Relaxed point defects in Zr2Sc2Ru2Mn3Fe3 (P-6m2)

Each is one defect in a periodic cell, named by the atoms that it adds and removes. Nearby atoms may have rearranged, and its site needn't be the most stable one. Unless it was free, the lattice is the bulk crystal's, which may come from another functional.

One Sc vacancy (Fe12Mn12Ru8Sc7Zr8, net moment 35.8 μB), relaxed in r2SCAN:
47
Lattice="-5.1377 0 8.4674 -5.1377 0 -8.4674 5.1377 -8.6582 0" pbc="T T T"
Ru -2.569 -4.372 -6.324
Ru -5.173 -0.058 -6.321
Fe -2.569 -2.86 -4.253
Fe -0.031 -7.199 -4.237
Fe -3.886 -5.065 -4.246
Fe -1.252 -5.065 -4.246
Fe -3.849 -0.754 -4.245
Fe -6.466 -0.745 -4.226
Sc -2.569 -7.201 -2.725
Sc -5.139 -2.883 -2.714
Sc 0.001 -2.883 -2.714
Ru -2.569 -4.365 -2.164
Ru -5.129 -0.04 -2.168
Zr -2.569 -1.412 -1.66
Zr -5.163 -5.77 -1.649
Zr 0.025 -5.77 -1.649
Zr -7.707 -1.444 -1.62
Mn -3.853 -7.893 -0.04
Mn -1.285 -7.893 -0.04
Mn 1.294 -7.885 -0.02
Mn 3.844 -7.885 -0.02
Mn -2.569 -5.789 -0.025
Mn 2.569 -5.784 0.01
Mn -6.415 -3.554 0.031
Mn -3.859 -3.569 -0.015
Mn -1.279 -3.569 -0.015
Mn 1.278 -3.554 0.031
Mn -5.132 -1.451 -0.009
Mn -0.006 -1.451 -0.009
Zr -2.569 -1.454 1.637
Zr -5.009 -5.843 1.694
Zr -0.129 -5.843 1.694
Zr -7.707 -1.259 1.691
Ru -5.103 -0.058 2.147
Ru -2.569 -4.364 2.15
Sc 2.569 -7.199 2.692
Sc -5.148 -2.889 2.689
Sc 0.01 -2.889 2.689
Fe 0.031 -7.199 4.231
Fe -3.886 -5.031 4.238
Fe -1.251 -5.031 4.238
Fe -2.569 -2.855 4.245
Fe -6.426 -0.754 4.222
Fe -3.809 -0.745 4.241
Sc -2.569 -7.204 5.52
Ru -2.569 -4.365 6.327
Ru -5.146 -0.04 6.299

One Zr vacancy (Fe12Mn12Ru8Sc8Zr7, net moment 36.6 μB), relaxed in r2SCAN:
47
Lattice="-5.1377 0 8.4674 -5.1377 0 -8.4674 5.1377 -8.6582 0" pbc="T T T"
Ru -2.63 -4.342 -6.318
Ru -5.138 -0.145 -6.333
Sc -2.404 -7.133 -5.828
Fe 0 -7.193 -4.2
Fe -3.884 -5.078 -4.233
Fe -1.25 -5.073 -4.198
Fe -2.565 -2.867 -4.233
Fe -6.457 -0.731 -4.229
Fe -3.818 -0.731 -4.229
Sc -2.575 -7.212 -2.73
Sc 2.575 -7.212 -2.73
Sc -5.138 -2.881 -2.714
Sc 0 -2.885 -2.748
Ru -2.574 -4.371 -2.158
Ru -5.138 -0.048 -2.139
Zr -5.138 -5.759 -1.64
Zr 0 -5.782 -1.637
Zr -7.712 -1.433 -1.649
Zr -2.564 -1.433 -1.649
Mn -3.844 -7.923 0.002
Mn -1.296 -7.9 0.013
Mn 1.296 -7.9 0.013
Mn 3.844 -7.923 0.002
Mn -2.572 -5.77 -0.003
Mn 2.572 -5.77 -0.003
Mn -1.272 -3.557 -0.029
Mn 1.272 -3.557 -0.029
Mn -6.441 -3.537 -0.045
Mn -3.835 -3.537 -0.045
Mn -5.138 -1.459 0.011
Mn 0 -1.479 -0.02
Zr 0 -5.808 1.659
Zr -7.683 -1.453 1.655
Zr -2.593 -1.453 1.655
Ru -2.507 -4.342 2.15
Ru -5.138 -0.059 2.159
Sc -2.734 -7.133 2.64
Sc -5.138 -3.12 2.619
Sc 0 -2.899 2.695
Fe 0 -7.199 4.226
Fe -1.254 -5.078 4.235
Fe -2.573 -2.867 4.234
Fe -6.448 -0.744 4.213
Fe -3.828 -0.744 4.213
Fe -3.888 -5.073 4.27
Ru -2.564 -4.371 6.31
Ru -5.138 -0.043 6.313

One Mn vacancy (Fe12Mn11Ru8Sc8Zr8, net moment 32.5 μB), relaxed in r2SCAN:
47
Lattice="-5.1377 0 8.4674 -5.1377 0 -8.4674 5.1377 -8.6582 0" pbc="T T T"
Ru -2.584 -4.369 -6.323
Ru -5.113 -0.033 -6.328
Fe -1.268 -5.066 -4.253
Fe -6.467 -0.732 -4.254
Fe -0.016 -7.194 -4.234
Fe -3.89 -5.069 -4.238
Fe -2.582 -2.865 -4.219
Fe -3.847 -0.74 -4.201
Sc -2.58 -7.209 -2.768
Sc 2.553 -7.215 -2.692
Sc -5.147 -2.884 -2.715
Sc -0.014 -2.881 -2.72
Ru -2.572 -4.384 -2.143
Ru -5.198 -0.037 -2.129
Zr -0.005 -5.759 -1.678
Zr -7.716 -1.466 -1.703
Zr -5.135 -5.771 -1.642
Zr -2.578 -1.428 -1.635
Mn -3.736 -7.899 0
Mn 1.215 -7.867 0
Mn 3.845 -7.883 0
Mn -2.56 -5.778 0
Mn 2.549 -5.778 0
Mn -6.425 -3.565 0
Mn 1.272 -3.552 0
Mn -3.867 -3.545 0
Mn -1.277 -3.546 0
Mn -5.193 -1.388 0
Mn 0.012 -1.432 0
Zr -5.135 -5.771 1.642
Zr -2.578 -1.428 1.635
Zr -0.005 -5.759 1.678
Zr -7.716 -1.466 1.703
Ru -2.572 -4.384 2.143
Ru -5.198 -0.037 2.129
Sc 2.553 -7.215 2.692
Sc -5.147 -2.884 2.715
Sc -0.014 -2.881 2.72
Sc -2.58 -7.209 2.768
Fe -0.016 -7.194 4.234
Fe -3.89 -5.069 4.238
Fe -2.582 -2.865 4.219
Fe -3.847 -0.74 4.201
Fe -1.268 -5.066 4.253
Fe -6.467 -0.732 4.254
Ru -2.584 -4.369 6.323
Ru -5.113 -0.033 6.328

One Fe vacancy (Fe11Mn12Ru8Sc8Zr8, net moment 34.2 μB), relaxed in r2SCAN:
47
Lattice="-5.1377 0 8.4674 -5.1377 0 -8.4674 5.1377 -8.6582 0" pbc="T T T"
Ru 0 -8.629 -6.258
Ru -2.549 -4.384 -6.305
Fe -3.877 -5.086 -4.234
Fe -1.256 -5.107 -4.234
Fe -2.573 -2.86 -4.234
Fe -6.445 -0.751 -4.234
Fe -3.83 -0.751 -4.234
Sc -2.597 -7.219 -2.68
Sc 2.597 -7.219 -2.68
Sc -5.138 -2.864 -2.712
Sc 0 -2.905 -2.704
Ru 0 -8.629 -2.21
Ru -2.549 -4.384 -2.162
Zr -5.138 -5.758 -1.637
Zr 0 -5.763 -1.582
Zr -7.72 -1.427 -1.637
Zr -2.555 -1.427 -1.637
Mn -3.847 -7.885 0.017
Mn -1.291 -7.885 -0.017
Mn 1.291 -7.885 -0.017
Mn 3.847 -7.885 0.017
Mn -2.569 -5.77 0
Mn 2.569 -5.77 0
Mn -6.419 -3.552 -0.015
Mn -3.856 -3.552 -0.015
Mn -1.282 -3.552 0.015
Mn 1.282 -3.552 0.015
Mn -5.138 -1.42 -0.046
Mn 0 -1.42 0.046
Zr -5.138 -5.763 1.582
Zr 0 -5.758 1.637
Zr -7.693 -1.427 1.637
Zr -2.583 -1.427 1.637
Ru -5.138 -0.046 2.143
Ru -2.588 -4.384 2.162
Sc -2.541 -7.219 2.68
Sc 2.541 -7.219 2.68
Sc -5.138 -2.905 2.704
Sc 0 -2.864 2.712
Fe 0 -7.196 4.234
Fe -3.881 -5.107 4.234
Fe -1.26 -5.086 4.234
Fe -2.565 -2.86 4.234
Fe -6.446 -0.744 4.234
Fe -3.829 -0.744 4.234
Ru -2.588 -4.384 6.305
Ru -5.138 -0.046 6.324

One Ru vacancy (Fe12Mn12Ru7Sc8Zr8, net moment 34.7 μB), relaxed in r2SCAN:
47
Lattice="-5.1377 0 8.4674 -5.1377 0 -8.4674 5.1377 -8.6582 0" pbc="T T T"
Ru -2.565 -4.359 -6.331
Fe 0 -7.209 -4.331
Fe -6.438 -0.715 -4.302
Fe -3.837 -0.715 -4.302
Fe -3.885 -5.06 -4.247
Fe -1.265 -5.075 -4.246
Fe -2.584 -2.848 -4.249
Sc -2.57 -7.209 -2.717
Sc 2.57 -7.209 -2.717
Sc -5.138 -2.883 -2.738
Sc 0 -2.882 -2.727
Ru -2.573 -4.369 -2.157
Ru -5.138 -0.031 -2.199
Zr 0 -5.763 -1.663
Zr -7.702 -1.431 -1.664
Zr -2.574 -1.431 -1.664
Zr -5.138 -5.775 -1.631
Mn 0 -1.456 -0.074
Mn -3.849 -7.928 0.037
Mn -1.299 -7.882 -0.019
Mn 1.299 -7.882 -0.019
Mn 3.849 -7.928 0.037
Mn -2.574 -5.772 -0.011
Mn 2.574 -5.772 -0.011
Mn -1.278 -3.558 -0.008
Mn 1.278 -3.558 -0.008
Mn -6.416 -3.547 -0.014
Mn -3.859 -3.547 -0.014
Mn -5.138 -1.435 -0.031
Zr -5.138 -5.705 1.629
Zr 0 -5.748 1.626
Zr -7.635 -1.448 1.63
Zr -2.64 -1.448 1.63
Ru -2.572 -4.359 2.136
Ru -5.138 -0.058 2.133
Sc -2.524 -7.188 2.702
Sc 2.524 -7.188 2.702
Sc -5.138 -2.891 2.711
Sc 0 -2.876 2.689
Fe 0 -7.18 4.221
Fe -3.872 -5.075 4.222
Fe -1.253 -5.06 4.22
Fe -2.554 -2.848 4.219
Fe -6.451 -0.732 4.228
Fe -3.824 -0.732 4.228
Ru -2.565 -4.369 6.31
Ru -5.138 -0.015 6.305
